Relaxed structures from a DFT study of the midpoint of the slip by 1/2[1-11] on (110) in a random bcc Mo0.5Nb0.5 alloy

They can include metastable forms and reference structures, such as a clean host or a free molecule. Learned potentials proposed many of the starting structures, and made any amorphous part.

The alloy (36 Mo and 36 Nb atoms), relaxed in r2SCAN with the slip held at 50% of its length:
72
Lattice="7.4379 -5.2594 0 1.8595 10.5188 0 0.4649 -1.3149 13.8904" pbc="T T T"
Mo 5.552 -3.927 1.128
Nb 4.624 -1.322 1.139
Nb 7.463 -1.286 1.106
Mo 3.714 1.322 1.134
Mo 6.507 1.301 1.075
Mo 2.809 3.945 1.107
Nb 5.551 3.939 1.1
Nb 8.368 3.956 1.118
Mo 1.885 6.544 1.103
Nb 1.856 -1.344 1.171
Nb 0.941 1.327 1.165
Mo 4.632 6.569 1.155
Mo 7.476 -5.264 3.424
Nb 6.496 -2.673 3.417
Mo 3.679 -2.628 3.409
Mo 2.771 -0.002 3.413
Nb 5.576 0.022 3.404
Nb 8.421 -0.011 3.365
Mo 1.864 2.631 3.425
Nb 7.46 2.607 3.378
Nb 4.61 2.656 3.384
Mo 3.704 5.266 3.377
Nb 6.496 5.283 3.418
Mo 2.818 7.898 3.412
Mo 5.61 -3.939 5.7
Nb 4.622 -1.354 5.71
Mo 1.846 -1.308 5.676
Nb 7.461 -1.311 5.72
Mo 0.919 1.297 5.661
Nb 3.693 1.318 5.667
Mo 6.503 1.329 5.698
Mo 5.563 3.926 5.681
Mo 2.803 3.95 5.661
Nb 8.364 3.969 5.675
Nb 1.861 6.571 5.683
Nb 4.677 6.584 5.658
Mo 7.47 2.6 7.95
Nb 6.513 5.266 7.93
Mo 2.798 7.876 7.93
Nb 7.448 -5.258 7.97
Mo 3.735 -2.63 7.977
Mo 6.488 -2.604 7.984
Nb 2.818 -0.02 7.969
Mo 5.616 0.006 7.951
Mo 8.34 0.013 7.972
Nb 4.675 2.619 7.952
Nb 1.82 2.668 7.955
Nb 3.675 5.263 7.969
Nb 1.82 -1.33 10.246
Mo 7.447 -1.226 10.236
Mo 6.506 1.267 10.159
Mo 8.348 3.84 10.195
Mo 1.845 6.573 10.184
Nb 5.648 -3.99 10.349
Nb 4.683 -1.257 10.267
Nb 0.948 1.371 10.335
Mo 3.699 1.358 10.253
Nb 5.581 3.871 10.257
Mo 2.743 4.001 10.286
Nb 4.68 6.576 10.261
Nb 7.901 1.249 12.631
Mo 6.122 -1.371 12.721
Nb 3.282 -1.312 12.744
Nb 5.082 1.298 12.654
Mo 1.442 3.859 12.711
Mo 4.156 3.921 12.741
Nb 6.924 4.029 12.715
Nb 9.708 4.007 12.676
Nb 3.257 6.507 12.7
Mo 6.964 -3.88 12.833
Mo 2.319 1.361 12.754
Mo 6.029 6.603 12.78

The alloy (36 Mo and 36 Nb atoms), relaxed in r2SCAN with the slip held at 50% of its length:
72
Lattice="7.4374 -5.2591 0 1.8594 10.5181 0 -1.3945 0 13.8884" pbc="T T T"
Nb 4.177 3.919 1.25
Nb 2.395 9.203 1.235
Mo 6.911 -3.914 1.29
Mo 3.305 -1.336 1.294
Mo 5.994 -1.324 1.292
Nb 2.348 1.279 1.252
Mo 5.115 1.261 1.272
Nb 7.892 1.337 1.252
Nb 1.336 3.955 1.264
Nb 6.981 3.998 1.29
Mo 3.3 6.592 1.283
Mo 6.03 6.632 1.288
Mo 4.22 7.899 3.533
Mo 5.091 -2.618 3.564
Nb 1.424 -0.031 3.589
Mo 4.185 0.011 3.551
Nb 6.942 -0.021 3.569
Nb 0.44 2.598 3.557
Mo 3.24 2.62 3.575
Nb 6.002 2.623 3.58
Mo 2.334 5.25 3.557
Nb 5.118 5.294 3.55
Mo 7.911 5.276 3.578
Nb 1.432 7.894 3.574
Mo 6.989 -3.968 5.802
Nb 3.257 -1.29 5.834
Mo 6.039 -1.305 5.834
Mo 2.329 1.309 5.838
Mo 5.082 1.277 5.843
Nb 1.377 3.932 5.822
Mo 7 3.943 5.84
Nb 3.258 6.611 5.827
Nb 6.086 6.561 5.826
Nb 7.864 1.346 5.892
Nb 4.188 3.893 5.859
Mo 2.316 9.222 5.864
Nb 5.09 -2.59 8.094
Mo 1.418 -0.041 8.087
Mo 4.173 0.036 8.095
Mo 6.956 0.017 8.124
Nb 0.492 2.619 8.109
Mo 3.253 2.597 8.118
Nb 6.054 2.624 8.128
Nb 7.934 5.213 8.112
Mo 1.429 7.892 8.148
Mo 4.143 7.904 8.142
Nb 2.289 5.262 8.164
Nb 5.085 5.273 8.154
Nb 3.218 -1.318 10.393
Nb 6.069 -1.307 10.391
Nb -0.437 1.277 10.394
Nb 2.313 1.322 10.389
Nb 5.099 1.313 10.395
Mo 4.15 3.944 10.397
Mo 6.986 3.912 10.407
Mo 1.415 3.971 10.399
Mo 0.491 6.599 10.388
Mo 3.245 6.595 10.409
Nb 6.04 6.554 10.433
Mo 2.316 9.176 10.397
Mo 5.066 -2.595 12.739
Mo 1.457 -0.068 12.695
Mo 4.136 -0.01 12.703
Nb 6.928 0.019 12.674
Nb 0.503 2.609 12.68
Mo 3.271 2.602 12.683
Nb 6.057 2.673 12.673
Nb 2.304 5.271 12.669
Nb 5.088 5.306 12.708
Nb 7.953 5.266 12.701
Mo 1.446 7.874 12.667
Mo 4.16 7.897 12.702

The alloy (36 Mo and 36 Nb atoms), relaxed in r2SCAN with the slip held at 50% of its length:
72
Lattice="7.4374 -5.2591 0 1.8594 10.5181 0 0.4648 -1.3148 13.888" pbc="T T T"
Mo 5.567 -3.872 1.062
Mo 4.693 -1.351 1.05
Nb 1.884 -1.304 1.1
Mo 7.396 -1.315 1.063
Nb 3.76 1.239 1.09
Mo 6.503 1.25 1.104
Mo 0.881 1.359 1.122
Nb 2.77 3.926 1.124
Nb 5.543 3.934 1.108
Nb 1.864 6.599 1.08
Mo 4.707 6.61 1.063
Nb 8.357 4.011 1.151
Mo 6.06 -1.3 3.527
Nb 3.308 6.582 3.524
Mo 6.09 6.583 3.534
Mo 6.943 -3.948 3.553
Nb 3.315 -1.352 3.557
Nb 2.286 1.283 3.552
Mo 5.109 1.306 3.576
Nb 7.879 1.341 3.584
Nb 1.344 3.927 3.563
Mo 4.168 3.88 3.589
Nb 6.942 3.993 3.586
Mo 2.333 9.24 3.598
Nb 5.109 -2.595 5.834
Mo 7.902 -2.623 5.849
Mo 1.421 -0.027 5.826
Mo 6.951 -0.046 5.849
Nb 3.237 2.612 5.839
Mo 8.86 2.626 5.848
Nb 7.94 5.249 5.848
Nb 5.108 5.311 5.844
Mo 4.186 -0.009 5.856
Nb 6.052 2.571 5.88
Nb 2.286 5.294 5.897
Mo 4.17 7.91 5.87
Nb 6.946 -3.9 8.097
Mo 3.281 -1.358 8.099
Mo 6.032 -1.278 8.106
Nb 2.355 1.301 8.119
Mo 5.118 1.275 8.129
Nb 7.916 1.308 8.136
Mo 1.379 3.96 8.133
Nb 2.359 9.158 8.114
Nb 4.146 3.949 8.174
Nb 6.941 3.956 8.163
Mo 3.283 6.583 8.156
Mo 5.997 6.595 8.153
Nb 5.082 -2.638 10.403
Nb 7.933 -2.62 10.403
Nb 1.418 -0.034 10.41
Nb 4.179 0.004 10.413
Nb 6.966 -0.013 10.408
Mo 6.016 2.62 10.412
Mo 8.839 2.598 10.419
Mo 3.279 2.655 10.409
Nb 7.893 5.243 10.434
Mo 2.346 5.289 10.404
Mo 5.095 5.291 10.42
Mo 4.171 7.867 10.421
Mo 6.945 -3.92 12.705
Mo 3.291 -1.353 12.684
Mo 6.022 -1.325 12.705
Nb 2.353 1.288 12.69
Mo 5.139 1.303 12.687
Nb 7.903 1.322 12.684
Nb 1.374 3.949 12.681
Nb 4.181 3.968 12.667
Nb 6.959 3.976 12.69
Mo 3.271 6.583 12.664
Mo 6.015 6.592 12.691
Nb 2.355 9.203 12.701

The alloy (36 Mo and 36 Nb atoms), relaxed in r2SCAN with the slip held at 50% of its length:
72
Lattice="7.4374 -5.2591 0 1.8594 10.5181 0 -0.4648 1.3148 13.8923" pbc="T T T"
Nb 3.754 9.206 1.043
Mo 4.67 -1.326 1.073
Mo 7.406 -1.341 1.085
Mo 0.918 1.32 1.112
Nb 3.736 1.3 1.085
Mo 6.491 1.266 1.103
Nb 5.558 3.933 1.087
Nb 2.775 3.963 1.117
Nb 8.357 3.988 1.13
Nb 1.855 6.593 1.074
Mo 4.685 6.598 1.091
Mo 7.438 6.621 1.056
Mo 6.502 -2.6 3.297
Mo 5.615 7.886 3.288
Nb 2.813 -0.07 3.41
Mo 5.585 -0.027 3.356
Nb 1.862 2.609 3.414
Mo 4.641 2.624 3.444
Nb 7.365 2.629 3.417
Nb 0.883 5.239 3.394
Mo 3.738 5.225 3.366
Nb 6.533 5.338 3.388
Nb 2.799 7.882 3.406
Mo 1.862 10.578 3.378
Nb 5.168 -2.67 5.759
Mo 0.475 2.628 5.817
Nb 2.325 5.212 5.823
Nb 4.21 7.959 5.821
Mo 6.971 0.018 5.865
Mo 1.346 0.064 5.856
Nb 4.185 0.064 5.859
Mo 3.244 2.61 5.91
Mo 5.999 2.571 5.894
Nb 5.125 5.179 5.853
Mo 7.935 5.231 5.864
Nb 1.363 7.926 5.903
Nb 6.999 -3.988 8.131
Mo 3.201 -1.294 8.147
Nb 6.014 -1.279 8.103
Mo 2.339 1.281 8.129
Mo 5.099 1.343 8.136
Mo 4.192 3.914 8.149
Nb 6.017 6.593 8.148
Mo 7.898 1.323 8.153
Nb 1.426 3.936 8.153
Nb 6.991 3.928 8.152
Nb 3.223 6.581 8.177
Mo 2.353 9.211 8.174
Nb 5.101 -2.646 10.437
Mo 1.385 -0.023 10.429
Nb 4.155 -0.011 10.411
Nb 7.001 0.01 10.42
Nb 0.478 2.598 10.416
Nb 3.248 2.634 10.433
Nb 6.037 2.616 10.422
Mo 7.906 5.227 10.421
Mo 2.35 5.288 10.423
Mo 5.087 5.253 10.419
Mo 1.42 7.914 10.417
Mo 4.174 7.919 10.419
Nb 7.007 -3.944 12.707
Mo 3.241 -1.303 12.7
Mo 6.011 -1.29 12.738
Mo 2.363 1.274 12.693
Mo 5.09 1.308 12.736
Nb 7.874 1.322 12.701
Nb 1.413 3.924 12.713
Mo 4.201 3.936 12.693
Nb 6.968 3.953 12.697
Nb 3.257 6.597 12.681
Nb 6.032 6.608 12.696
Mo 2.35 9.201 12.672

The alloy (36 Mo and 36 Nb atoms), relaxed in r2SCAN with the slip held at 50% of its length:
72
Lattice="7.4374 -5.2591 0 1.8594 10.5181 0 1.3945 0 13.8894" pbc="T T T"
Mo 4.68 -1.342 1.104
Mo 7.396 -1.339 1.102
Mo 0.912 1.323 1.121
Nb 3.747 1.298 1.088
Mo 6.485 1.264 1.111
Nb 5.554 3.938 1.103
Nb 2.772 3.973 1.129
Nb 8.361 3.984 1.122
Nb 1.849 6.596 1.09
Mo 4.684 6.601 1.12
Mo 7.44 6.621 1.086
Nb 3.763 9.204 1.057
Mo 6.484 -2.621 3.348
Nb 2.826 -0.033 3.397
Mo 5.579 -0.002 3.355
Nb 8.336 -0.022 3.396
Nb 1.85 2.604 3.357
Mo 4.639 2.621 3.405
Nb 7.382 2.625 3.408
Mo 3.733 5.255 3.391
Nb 6.509 5.301 3.384
Mo 9.293 5.286 3.351
Nb 2.82 7.895 3.401
Mo 5.622 7.887 3.355
Mo 7.427 -1.301 5.612
Mo 0.975 1.311 5.587
Mo 3.706 1.3 5.643
Mo 3.673 9.205 5.649
Nb 4.64 -1.3 5.693
Mo 6.46 1.264 5.682
Nb 2.75 3.941 5.699
Nb 5.645 3.889 5.742
Mo 8.42 3.961 5.654
Nb 1.779 6.584 5.724
Nb 4.647 6.605 5.682
Nb 7.521 6.589 5.685
Nb 7.837 -2.599 8.035
Nb 1.474 -0.034 8.082
Mo 4.258 -0.023 8.145
Mo 6.957 0.027 8.115
Nb 3.34 2.606 8.123
Nb 7.856 5.26 8.134
Mo 5.025 -2.635 8.183
Mo 6.074 2.6 8.188
Nb 8.847 2.66 8.165
Mo 2.278 5.271 8.166
Nb 5.028 5.257 8.194
Mo 4.217 7.9 8.174
Nb 6.967 -3.96 10.434
Nb 6.029 -1.327 10.433
Nb 8.855 -1.319 10.423
Nb 2.344 1.274 10.41
Nb 5.11 1.316 10.447
Nb 7.902 1.312 10.443
Mo 9.771 3.923 10.419
Mo 4.192 3.971 10.435
Mo 6.934 3.952 10.439
Mo 3.273 6.603 10.438
Mo 6.029 6.6 10.445
Mo 3.249 -1.343 10.453
Mo 5.109 -2.621 12.718
Mo 7.873 -2.612 12.739
Nb 1.427 0.002 12.71
Mo 4.226 -0.043 12.703
Mo 6.954 -0.015 12.746
Nb 3.27 2.607 12.716
Mo 6.059 2.625 12.698
Nb 8.822 2.642 12.705
Nb 2.293 5.266 12.708
Nb 5.114 5.288 12.693
Nb 7.889 5.297 12.704
Mo 4.208 7.889 12.684

The alloy (36 Mo and 36 Nb atoms), relaxed in r2SCAN with the slip held at 50% of its length:
72
Lattice="7.4374 -5.2591 0 1.8594 10.5181 0 -1.3945 0 13.8934" pbc="T T T"
Mo 5.579 -3.89 1.105
Nb 1.898 -1.304 1.069
Mo 4.676 -1.334 1.105
Mo 7.395 -1.339 1.098
Mo 0.911 1.329 1.126
Nb 3.751 1.294 1.088
Mo 6.492 1.257 1.115
Nb 5.56 3.927 1.115
Nb 2.774 3.961 1.131
Nb 8.36 3.986 1.141
Nb 1.848 6.594 1.095
Mo 4.682 6.604 1.133
Mo 3.748 -2.62 3.35
Mo 6.488 -2.62 3.359
Mo 0.007 0.025 3.389
Nb 2.816 -0.03 3.408
Mo 5.587 0.002 3.361
Nb 1.841 2.595 3.377
Mo 4.644 2.616 3.413
Nb 7.404 2.627 3.432
Nb 0.898 5.231 3.404
Mo 3.722 5.253 3.397
Nb 6.509 5.3 3.394
Nb 2.817 7.899 3.413
Nb 4.659 -1.3 5.627
Mo 0.946 1.297 5.627
Mo 3.717 1.318 5.649
Nb 5.631 -3.972 5.653
Mo 1.846 -1.294 5.672
Mo 7.436 -1.311 5.651
Mo 6.48 1.282 5.671
Nb 2.759 3.941 5.665
Nb 5.59 3.899 5.708
Mo 8.4 3.941 5.686
Nb 1.813 6.609 5.746
Nb 4.647 6.603 5.655
Mo 3.691 -2.611 7.917
Nb 6.458 -2.609 7.914
Mo 2.863 -0.001 7.863
Mo 5.545 0.05 7.877
Mo 4.63 2.614 7.94
Nb 0.11 -0.062 7.975
Nb 1.858 2.632 7.953
Nb 7.443 2.607 8.033
Mo 0.839 5.264 7.995
Nb 3.64 5.257 8.04
Nb 6.521 5.264 8.018
Mo 2.858 7.884 8.019
Nb 3.189 -1.325 10.371
Nb 6.094 -1.301 10.386
Nb -0.469 1.286 10.411
Nb 2.337 1.307 10.415
Nb 5.179 1.316 10.364
Mo 4.187 3.937 10.446
Mo 1.458 3.98 10.415
Nb 5.972 6.584 10.433
Mo 6.965 3.923 10.467
Mo 0.536 6.579 10.489
Mo 3.198 6.594 10.494
Mo 2.258 9.159 10.509
Mo 1.43 -0.034 12.709
Mo 4.166 -0.015 12.732
Nb 6.952 -0.012 12.706
Nb 0.492 2.598 12.725
Mo 3.285 2.602 12.699
Nb 6.03 2.631 12.721
Nb 2.342 5.273 12.726
Nb 5.097 5.301 12.738
Nb 7.91 5.286 12.75
Mo 1.413 7.898 12.722
Mo 4.179 7.911 12.737
Mo 5.074 -2.594 12.75

The alloy (36 Mo and 36 Nb atoms), relaxed in r2SCAN with the slip held at 50% of its length:
72
Lattice="7.4374 -5.2591 0 1.8594 10.5181 0 0.4648 -1.3148 13.8918" pbc="T T T"
Mo 5.571 -3.898 1.116
Nb 1.885 -1.306 1.083
Mo 7.399 -1.336 1.143
Nb 3.752 1.296 1.126
Mo 6.505 1.259 1.138
Nb 5.572 3.936 1.102
Nb 2.778 3.969 1.144
Nb 8.355 3.991 1.123
Nb 1.854 6.592 1.083
Mo 4.675 6.594 1.12
Mo 4.672 -1.334 1.155
Mo 0.907 1.321 1.156
Mo 7.445 -5.239 3.4
Mo 3.749 -2.62 3.366
Mo 6.487 -2.618 3.39
Nb 2.817 -0.03 3.438
Mo 5.583 0.008 3.394
Nb 8.337 -0.028 3.409
Nb 1.837 2.593 3.404
Mo 4.643 2.619 3.418
Nb 7.405 2.625 3.418
Mo 3.72 5.251 3.388
Nb 6.509 5.303 3.376
Nb 2.821 7.896 3.404
Nb 5.628 -3.959 5.67
Mo 1.856 -1.296 5.701
Nb 4.653 -1.292 5.681
Mo 7.423 -1.306 5.681
Mo 0.946 1.294 5.658
Mo 3.722 1.31 5.688
Mo 6.473 1.275 5.68
Nb 2.764 3.93 5.663
Nb 5.585 3.894 5.694
Mo 8.397 3.944 5.673
Nb 1.819 6.603 5.727
Nb 4.658 6.615 5.657
Nb 7.491 -5.307 7.948
Mo 2.815 -0.042 7.94
Nb 1.864 2.621 7.947
Mo 4.631 2.598 7.94
Mo 3.7 -2.617 7.987
Nb 6.482 -2.594 7.952
Mo 5.557 0.041 7.953
Mo 8.331 0.021 7.956
Nb 7.447 2.617 7.953
Nb 3.68 5.274 7.98
Nb 6.496 5.276 7.985
Mo 2.838 7.885 7.971
Mo 1.877 -1.391 10.234
Nb 3.69 1.383 10.25
Mo 8.406 3.839 10.223
Mo 2.794 4.015 10.209
Mo 5.554 3.994 10.166
Mo 1.888 6.57 10.213
Nb 5.593 -4.027 10.339
Nb 4.613 -1.305 10.285
Nb 7.439 -1.278 10.271
Nb 0.94 1.248 10.319
Nb 6.467 1.386 10.257
Mo 4.66 6.568 10.271
Nb 6.963 4.029 12.65
Mo 3.272 -1.372 12.74
Mo 5.142 1.24 12.725
Nb 7.918 1.307 12.69
Nb 1.396 3.906 12.701
Nb 4.211 3.955 12.65
Mo 3.265 6.589 12.678
Nb 2.335 9.25 12.684
Mo 6.928 -3.869 12.819
Mo 6.031 -1.328 12.794
Nb 2.333 1.242 12.778
Mo 6.012 6.637 12.761
